Relaxed point defects in Cu3LiSiSe2Te2 (Pnma)

Each is one defect in a periodic cell, named by the atoms that it adds and removes. Nearby atoms may have rearranged, and its site needn't be the most stable one. Unless it was free, the lattice is the bulk crystal's, which may come from another functional.

One interstitial H atom (Cu24HLi8Se16Si8Te16, charge +1), loosely relaxed in r2SCAN:
73
Lattice="0 8.2009 -6.7034 0 8.2009 6.7034 14.0525 0 0" pbc="T T T"
Cu 12.005 8.199 -5.778
Te 2.442 8.165 -5.082
Se 13.038 6.15 -5.015
Te 9.424 8.095 -5.013
Se 12.898 10.232 -4.89
Cu 5.072 8.29 -4.272
Si 1.129 6.181 -4.157
Cu 7.518 9.399 -3.881
Li 10.997 6.162 -3.471
Li 3.078 10.277 -3.249
Cu 6.029 6.197 -2.652
Si 12.97 10.273 -2.564
Cu 9.137 4.123 -2.387
Cu 9.187 8.164 -2.392
Cu 9.168 12.337 -2.394
Se 1.178 6.179 -1.833
Te 4.633 12.257 -1.75
Te 4.659 4.068 -1.749
Te 4.651 8.283 -1.728
Se 1.042 10.282 -1.687
Se 8.05 10.269 -1.704
Te 11.672 4.053 -1.624
Se 8.189 6.157 -1.558
Te 11.683 8.281 -1.63
Te 11.668 12.26 -1.642
Se 8.19 14.343 -1.558
Cu 2.126 4.152 -0.987
Cu 2.114 8.206 -0.979
Cu 2.109 12.359 -0.964
Si 5.926 2.057 -0.844
Cu 13.062 6.185 -0.789
Si 5.926 10.286 -0.79
Cu 13.054 14.361 -0.762
Li 10.103 2.007 -0.165
Li 10.083 10.237 -0.125
Li 3.915 6.16 0.088
Li 3.933 14.363 0.064
Cu 1.015 2.022 0.744
Cu 12.415 4.124 0.826
Si 8.072 6.225 0.751
Cu 1.008 10.297 0.768
Si 8.146 14.314 0.761
Cu 11.939 8.262 0.935
Cu 11.941 12.292 0.944
H 10.791 4.576 1.367
Se 5.83 2.167 1.481
Se 5.874 10.315 1.525
Te 2.369 4.183 1.597
Se 5.962 6.228 1.645
Te 2.389 8.184 1.596
Te 2.398 12.391 1.604
Se 5.999 14.383 1.605
Te 9.123 4.074 1.738
Se 13.056 6.233 1.706
Te 9.435 8.11 1.748
Te 9.427 12.342 1.735
Se 12.891 10.271 1.811
Cu 4.87 4.176 2.389
Cu 4.899 8.305 2.359
Cu 4.919 12.343 2.382
Cu 8.048 10.222 2.54
Si 1.151 6.189 2.574
Li 11.039 6.216 3.292
Li 3.097 10.292 3.44
Cu 6.011 6.14 4.108
Si 12.972 10.267 4.131
Cu 9.153 8.177 4.335
Se 1.179 6.192 4.894
Te 4.65 8.273 4.929
Se 8.063 10.247 4.998
Se 1.053 10.277 4.998
Te 11.685 8.28 5.079
Cu 2.14 8.221 5.755

One interstitial H atom (Cu24HLi8Se16Si8Te16, charge -1), loosely relaxed in r2SCAN:
73
Lattice="0 8.2009 -6.7034 0 8.2009 6.7034 14.0525 0 0" pbc="T T T"
Cu 11.955 8.262 -5.772
Te 2.401 8.187 -5.101
Se 5.975 6.176 -5.04
Se 12.986 6.189 -5.027
Te 9.409 8.157 -4.957
Cu 4.921 8.258 -4.315
Si 1.047 6.251 -4.113
Cu 8.027 10.245 -4.12
Li 10.993 6.167 -3.414
H 14.029 8.368 -3.32
Li 3.049 10.246 -3.174
Si 13.306 9.606 -2.819
Cu 6.01 6.128 -2.585
Cu 9.132 4.116 -2.399
Cu 9.062 8.174 -2.394
Cu 9.274 12.333 -2.282
Se 1.127 6.19 -1.783
Se 8.059 2.042 -1.657
Te 4.611 4.043 -1.73
Te 4.675 8.254 -1.736
Se 8.054 10.278 -1.663
Te 11.772 12.064 -1.702
Te 4.632 12.259 -1.729
Te 11.651 4.036 -1.597
Se 1.089 10.292 -1.571
Se 8.167 6.131 -1.515
Te 11.565 8.239 -1.539
Se 8.171 14.337 -1.515
Cu 2.068 4.15 -0.952
Cu 2.156 8.21 -0.977
Cu 2.113 12.42 -0.939
Si 5.921 2.064 -0.794
Cu 12.98 6.18 -0.755
Si 5.923 10.266 -0.794
Cu 12.937 14.194 -0.823
Li 10.125 2.074 -0.078
Li 10.138 10.329 -0.139
Li 3.914 6.162 0.117
Li 3.931 14.393 0.108
Cu 0.983 2.02 0.687
Si 8.115 6.163 0.815
Cu 11.932 12.326 0.838
Si 8.119 14.373 0.8
Cu 0.994 10.325 0.893
Cu 11.889 4.168 0.995
Cu 11.9 8.274 1.023
Se 5.858 2.086 1.531
Se 5.847 10.29 1.535
Te 2.343 4.164 1.626
Te 2.369 8.162 1.613
Te 2.351 12.45 1.632
Se 12.872 2.113 1.708
Se 5.966 6.168 1.671
Se 13.006 6.21 1.709
Te 9.417 12.399 1.735
Te 9.384 4.19 1.793
Te 9.38 8.159 1.768
Se 12.842 10.311 1.839
Cu 4.862 4.094 2.394
Cu 4.896 8.251 2.37
Cu 4.875 12.313 2.394
Si 1.09 6.172 2.573
Cu 8.03 10.305 2.576
Li 11.045 6.037 3.371
Li 3.064 10.283 3.409
Cu 6.008 6.165 4.127
Si 12.908 10.248 4.153
Cu 9.141 8.155 4.344
Se 1.117 6.203 4.893
Te 4.632 8.285 4.954
Se 1.028 10.281 4.95
Te 11.664 8.228 5.078
Cu 2.105 8.227 5.721

One interstitial H atom (Cu24HLi8Se16Si8Te16, atomic moments summing to 0.7 μB), loosely relaxed in r2SCAN:
73
Lattice="0 8.2009 -6.7034 0 8.2009 6.7034 14.0525 0 0" pbc="T T T"
Cu 12.021 8.314 -5.763
Se 13.002 6.193 -5.006
Te 2.354 8.145 -5.044
Te 9.442 8.107 -4.985
Cu 4.898 8.206 -4.305
Si 1.064 6.153 -4.086
Cu 7.998 10.087 -4.093
Li 10.955 6.109 -3.436
Li 3.126 10.252 -3.258
Cu 6.03 6.135 -2.58
Si 12.952 10.304 -2.614
Cu 9.098 4.083 -2.426
Cu 9.11 8.168 -2.414
Cu 9.172 12.317 -2.329
Te 11.67 3.892 -1.753
Se 1.053 10.241 -1.756
Te 4.635 4.027 -1.716
Se 1.013 6.147 -1.747
Te 4.63 8.239 -1.725
Te 11.656 8.318 -1.683
Te 4.642 12.216 -1.707
Se 8.062 2.023 -1.636
Se 8.061 10.237 -1.649
Te 11.686 12.252 -1.584
Se 8.21 6.122 -1.533
Se 8.174 14.34 -1.539
Cu 2.082 4.149 -0.952
Cu 2.074 8.159 -0.942
Cu 2.117 12.272 -0.897
Si 5.918 2.031 -0.775
Si 5.926 10.227 -0.773
Cu 12.776 6.133 -0.689
Cu 13.09 14.352 -0.749
Li 10.127 2.037 -0.112
Li 10.125 10.237 -0.108
H 11.354 5.751 0.06
Li 3.939 6.145 0.123
Li 3.905 14.34 0.137
Cu 1.054 10.241 0.683
Cu 0.976 2.048 0.764
Si 8.134 6.133 0.798
Si 8.119 14.34 0.784
Cu 11.735 4.328 0.854
Cu 11.972 8.213 0.901
Cu 11.948 12.293 1.003
Se 5.845 2.036 1.55
Te 2.4 4.163 1.626
Te 2.434 8.157 1.634
Se 5.881 10.252 1.552
Se 5.991 6.149 1.653
Te 9.441 8.116 1.736
Se 12.943 10.234 1.746
Te 9.397 12.34 1.715
Te 2.371 12.363 1.674
Se 5.985 14.342 1.668
Se 12.835 2.217 1.76
Te 9.322 4.1 1.78
Se 13.119 6.222 1.83
Cu 4.916 4.082 2.411
Cu 4.945 8.22 2.411
Cu 4.917 12.272 2.412
Si 1.192 6.17 2.639
Cu 8.05 10.202 2.614
Li 10.979 6.103 3.238
Li 3.109 10.232 3.486
Cu 6.006 6.115 4.1
Si 12.995 10.142 4.063
Cu 9.148 8.161 4.312
Se 1.235 6.135 4.959
Te 4.654 8.238 4.989
Se 1.054 10.234 5.011
Te 11.687 8.209 5.081
Cu 2.135 8.194 5.785
